Relaxed surfaces of Mg2VO3 (P-3m1)

Miller indices refer to the conventional cell with roughly a = 3.0 Å, c = 7.4 Å. A slab's termination, or an adsorbate's site, needn't be the most stable one. Unless it was free, the lattice is the bulk crystal's, which may come from another functional.

A (10-12) slab with H added as an adsorbate (HMg16O24V8, net moment 1 μB), relaxed in r2SCAN with the first 24 atoms held:
49
Lattice="5.9197 0 0 2.9598 9.0556 0 0 0 20.9803" pbc="T T F"
O 4.409 7.469 6.015
O 7.369 7.469 6.015
O 1.451 1.591 6.096
O 4.411 1.591 6.096
Mg 2.947 3.044 6.109
Mg 5.907 3.044 6.109
O 4.436 4.531 6.058
O 7.396 4.531 6.058
Mg 2.953 6.009 6.086
Mg 5.912 6.009 6.086
V 5.857 9.047 6.09
V 8.817 9.047 6.09
O 0.036 0.1 8.189
O 2.996 0.1 8.189
Mg 1.482 1.577 8.177
Mg 4.442 1.577 8.177
O 2.953 3.066 8.204
O 5.913 3.066 8.204
Mg 4.439 4.542 8.179
Mg 7.399 4.542 8.179
O 2.988 6.006 8.162
O 5.948 6.006 8.162
V 4.507 7.579 8.17
V 7.466 7.579 8.17
Mg 2.963 0.089 10.309
Mg 5.918 0.093 10.31
O 1.474 1.57 10.274
O 4.439 1.561 10.273
Mg 2.949 3.05 10.296
Mg 5.908 3.065 10.295
O 4.406 4.531 10.256
O 7.378 4.562 10.292
V 5.834 6.111 10.299
O 7.405 7.638 10.313
O 4.411 7.682 10.322
V 2.971 6.072 10.35
O 2.944 3.049 12.34
O 5.884 3.103 12.349
O 2.96 0.105 12.412
O 5.917 0.113 12.421
Mg 1.47 1.603 12.374
Mg 4.427 1.614 12.395
V 7.427 4.635 12.414
O 2.995 6.213 12.433
O 5.938 6.216 12.394
Mg 4.458 7.686 12.428
Mg 7.4 7.681 12.399
V 4.419 4.661 12.477
H 4.436 4.614 14.187

A (10-12) slab with H added as an adsorbate (HMg16O24V8, net moment 1 μB), relaxed in HSE06+D4 with the first 24 atoms held:
49
Lattice="5.9197 0 0 2.9598 9.0556 0 0 0 20.9803" pbc="T T F"
O 4.409 7.469 6.015
O 7.369 7.469 6.015
O 1.451 1.591 6.096
O 4.411 1.591 6.096
Mg 2.947 3.044 6.109
Mg 5.907 3.044 6.109
O 4.436 4.531 6.058
O 7.396 4.531 6.058
Mg 2.953 6.009 6.086
Mg 5.912 6.009 6.086
V 5.857 9.047 6.09
V 8.817 9.047 6.09
O 0.036 0.1 8.189
O 2.996 0.1 8.189
Mg 1.482 1.577 8.177
Mg 4.442 1.577 8.177
O 2.953 3.066 8.204
O 5.913 3.066 8.204
Mg 4.439 4.542 8.179
Mg 7.399 4.542 8.179
O 2.988 6.006 8.162
O 5.948 6.006 8.162
V 4.507 7.579 8.17
V 7.466 7.579 8.17
Mg 2.965 0.082 10.285
Mg 5.922 0.082 10.287
O 1.476 1.566 10.266
O 4.442 1.558 10.261
Mg 2.956 3.054 10.283
Mg 5.911 3.062 10.277
O 4.421 4.527 10.279
O 7.38 4.541 10.283
V 2.948 6.076 10.306
V 5.867 6.102 10.283
O 4.421 7.672 10.304
O 7.397 7.653 10.302
Mg 1.477 1.579 12.336
O 2.958 3.04 12.331
O 5.87 3.094 12.333
O 2.96 0.087 12.384
O 5.919 0.088 12.393
Mg 4.426 1.584 12.353
V 1.506 4.609 12.403
O 3.034 6.143 12.427
O 5.939 6.183 12.39
Mg 4.462 7.661 12.379
Mg 7.403 7.657 12.358
V 4.444 4.625 12.484
H 4.481 4.547 14.176

A (10-12) slab with H2O added as an adsorbate (H2Mg16O25V8), relaxed in HSE06+D4 with the first 24 atoms held:
51
Lattice="5.9197 0 0 2.9598 9.0556 0 0 0 20.9803" pbc="T T F"
O 4.409 7.469 6.015
O 7.369 7.469 6.015
O 1.451 1.591 6.096
O 4.411 1.591 6.096
Mg 2.947 3.044 6.109
Mg 5.907 3.044 6.109
O 4.436 4.531 6.058
O 7.396 4.531 6.058
Mg 2.953 6.009 6.086
Mg 5.912 6.009 6.086
V 5.857 9.047 6.09
V 8.817 9.047 6.09
O 0.036 0.1 8.189
O 2.996 0.1 8.189
Mg 1.482 1.577 8.177
Mg 4.442 1.577 8.177
O 2.953 3.066 8.204
O 5.913 3.066 8.204
Mg 4.439 4.542 8.179
Mg 7.399 4.542 8.179
O 2.988 6.006 8.162
O 5.948 6.006 8.162
V 4.507 7.579 8.17
V 7.466 7.579 8.17
Mg 2.963 0.081 10.278
Mg 5.92 0.082 10.28
O 1.48 1.564 10.265
O 4.45 1.563 10.264
Mg 2.954 3.056 10.288
Mg 5.922 3.059 10.296
O 4.419 4.523 10.284
O 7.377 4.535 10.28
V 2.905 6.101 10.29
V 5.866 6.099 10.299
O 4.418 7.674 10.295
O 7.376 7.671 10.297
Mg 1.498 1.552 12.33
Mg 4.438 1.557 12.335
O 2.961 0.078 12.389
O 5.92 0.083 12.391
O 2.978 3.009 12.351
O 5.927 3.01 12.431
V 1.532 4.607 12.425
V 4.438 4.625 12.375
O 2.987 6.207 12.429
O 5.924 6.196 12.445
Mg 7.401 7.649 12.353
Mg 4.441 7.659 12.351
H 6.372 3.604 14.131
O 6.997 4.217 14.584
H 6.463 4.949 14.899
